Relaxed point defects in YSc3O6 (P21/m)

Each is one defect in a periodic cell, named by the atoms that it adds and removes. Nearby atoms may have rearranged, and its site needn't be the most stable one. Unless it was free, the lattice is the bulk crystal's, which may come from another functional.

One interstitial O atom (O109Sc54Y18), loosely relaxed in r2SCAN:
181
Lattice="-8.6502 -9.55 -0.001 2.7233 -9.55 -8.358 5.9269 -9.55 8.359" pbc="T T T"
O 1.609 -10.332 -7.983
O -2.174 -15.118 -7.501
Y -5.956 -18.3 -6.725
Y 2.683 -11.935 -6.731
O -4.143 -19.891 -6.439
O -4.146 -16.708 -6.434
O 0.262 -15.12 -6.209
O 0.253 -11.931 -6.216
Sc -2.918 -18.295 -5.591
Sc -2.916 -15.113 -5.595
Sc -2.911 -11.931 -5.604
O 2.273 -13.524 -4.959
O 2.276 -10.344 -4.955
Sc 0.162 -16.712 -4.932
Sc 0.159 -13.526 -4.94
Sc 0.159 -10.344 -4.932
O 2.277 -7.159 -4.948
O -1.917 -19.888 -4.667
O -1.913 -16.705 -4.667
O -1.912 -13.522 -4.671
O -1.913 -10.34 -4.668
O -4.008 -18.294 -3.695
O -4.004 -15.114 -3.694
O 4.637 -15.106 -3.696
O -3.997 -11.933 -3.697
O 4.637 -11.923 -3.693
O 0.407 -21.496 -3.405
O 0.448 -18.285 -3.412
Sc 2.573 -18.311 -3.411
Sc -6.075 -15.122 -3.421
O 0.451 -15.118 -3.409
Sc 2.56 -15.125 -3.434
Sc -6.066 -11.94 -3.426
O 0.451 -11.933 -3.413
Sc 2.563 -11.936 -3.432
O 0.454 -8.75 -3.403
Sc 2.566 -8.749 -3.428
O 0.46 -5.57 -3.399
Sc -3.009 -23.059 -2.772
Sc -3.003 -19.881 -2.77
Sc -2.999 -16.704 -2.768
Sc 5.64 -16.659 -2.759
Sc -3 -13.523 -2.766
Sc -2.997 -10.346 -2.764
O -6.172 -13.529 -2.152
O 2.463 -13.53 -2.165
O 2.464 -10.342 -2.16
O 2.35 -19.867 -2.122
O 2.475 -16.709 -2.147
O -6.159 -10.345 -2.143
O 2.471 -7.162 -2.149
O -1.778 -24.655 -1.916
O -1.785 -21.48 -1.916
O -1.773 -18.292 -1.92
O -1.772 -15.115 -1.921
O -1.763 -11.935 -1.919
O -1.765 -8.758 -1.915
O -1.776 -5.558 -1.924
Y 0.027 -23.085 -1.624
Y 0.026 -19.881 -1.623
Y 0.041 -16.709 -1.631
Y 0.038 -13.523 -1.632
Y 0.042 -10.347 -1.627
Y 0.049 -7.163 -1.627
Y 0.041 -3.973 -1.627
O -3.748 -19.873 -0.869
O -3.754 -16.707 -0.863
O -3.743 -13.52 -0.858
O 4.901 -13.535 -0.869
O -3.744 -7.163 -0.855
O 4.929 -19.847 -0.846
O 4.904 -16.698 -0.848
O -3.731 -10.347 -0.849
O 1.139 -24.669 -0.353
O 1.129 -21.494 -0.362
O 1.14 -15.121 -0.379
O -7.482 -11.938 -0.359
O 1.139 -11.936 -0.373
O 1.146 -8.753 -0.368
O 1.145 -5.573 -0.367
O 1.13 -18.281 -0.347
Sc 2.817 -23.077 -0.084
Sc 2.813 -19.884 -0.081
Sc 2.814 -16.707 -0.07
Sc -5.829 -13.521 -0.08
Sc 2.807 -13.548 -0.11
Sc -5.793 -10.344 -0.064
Sc 2.811 -10.321 -0.104
Sc -5.825 -7.161 -0.076
Sc 2.818 -7.157 -0.078
Sc -2.809 -21.478 0.054
Sc 5.843 -21.472 0.064
Sc -2.816 -18.294 0.081
Sc 5.837 -18.273 0.112
Sc -2.822 -15.118 0.07
Sc 5.836 -15.105 0.088
Sc -2.786 -11.938 0.087
Sc -2.806 -8.751 0.076
Sc -2.812 -5.569 0.081
O -1.149 -23.069 0.377
O -1.146 -19.899 0.376
O -1.148 -16.713 0.367
O 7.517 -16.701 0.384
O -1.136 -13.527 0.37
O -1.121 -10.352 0.378
O -1.131 -7.166 0.364
O -1.129 -3.977 0.372
O 3.751 -21.476 0.838
O -4.906 -15.115 0.848
O 3.757 -11.936 0.761
O 3.749 -18.291 0.865
O 3.759 -15.117 0.861
O -4.882 -11.94 0.868
O -4.882 -8.747 0.865
O 3.757 -8.747 0.86
Y -0.037 -24.669 1.635
Y -0.036 -21.486 1.625
Y -0.045 -18.305 1.631
Y -0.05 -15.124 1.618
Y -0.038 -8.757 1.628
Y -0.037 -5.57 1.625
Y 0.011 -11.948 1.668
O 1.782 -23.07 1.918
O 1.774 -19.893 1.917
O 1.773 -16.705 1.927
O 1.8 -13.542 1.873
O 1.809 -10.344 1.903
O 1.777 -7.167 1.922
O 1.774 -3.975 1.918
O -2.506 -15.147 2.138
O -2.457 -8.752 2.146
O -2.542 -21.487 2.154
O -2.475 -18.316 2.158
O 6.188 -18.298 2.162
O 6.188 -15.121 2.159
O -2.458 -11.934 2.157
Sc 3.149 -11.943 2.643
Sc 3.004 -18.301 2.77
Sc 3.001 -15.12 2.766
Sc -5.648 -11.931 2.765
Sc 2.993 -8.75 2.764
Sc 3.005 -5.567 2.757
O -0.442 -23.073 3.403
Sc -2.551 -19.9 3.438
O -0.448 -19.903 3.404
Sc -2.576 -16.721 3.429
O -0.458 -16.727 3.401
Sc 6.086 -16.709 3.435
O -0.518 -13.601 3.367
Sc -2.589 -13.548 3.404
Sc 6.099 -13.534 3.434
Sc -2.572 -10.339 3.419
O -0.448 -10.341 3.42
O -0.446 -7.162 3.405
O -4.649 -16.711 3.695
O 4.013 -16.712 3.693
O -4.657 -13.528 3.689
O 4.037 -13.53 3.698
O 3.994 -10.37 3.713
O 1.653 -12.39 4.097
O 1.923 -18.308 4.671
O 1.921 -15.15 4.679
O 1.942 -8.743 4.697
Sc -0.147 -18.299 4.936
Sc -0.165 -15.125 4.917
Sc -0.254 -11.941 4.949
O -2.246 -21.485 4.952
O -2.264 -18.325 4.96
O -2.286 -15.142 4.951
O 1.765 -11.732 5.419
Sc 2.929 -16.715 5.597
Sc 2.91 -13.536 5.592
Sc 3.099 -10.194 5.658
O -0.258 -16.713 6.209
O -0.303 -13.553 6.206
O 4.219 -11.918 6.46
O 4.205 -8.683 6.478
Y -2.669 -16.703 6.738
Y -2.612 -19.904 6.761
O 2.193 -13.54 7.516
O -1.556 -18.297 8.002
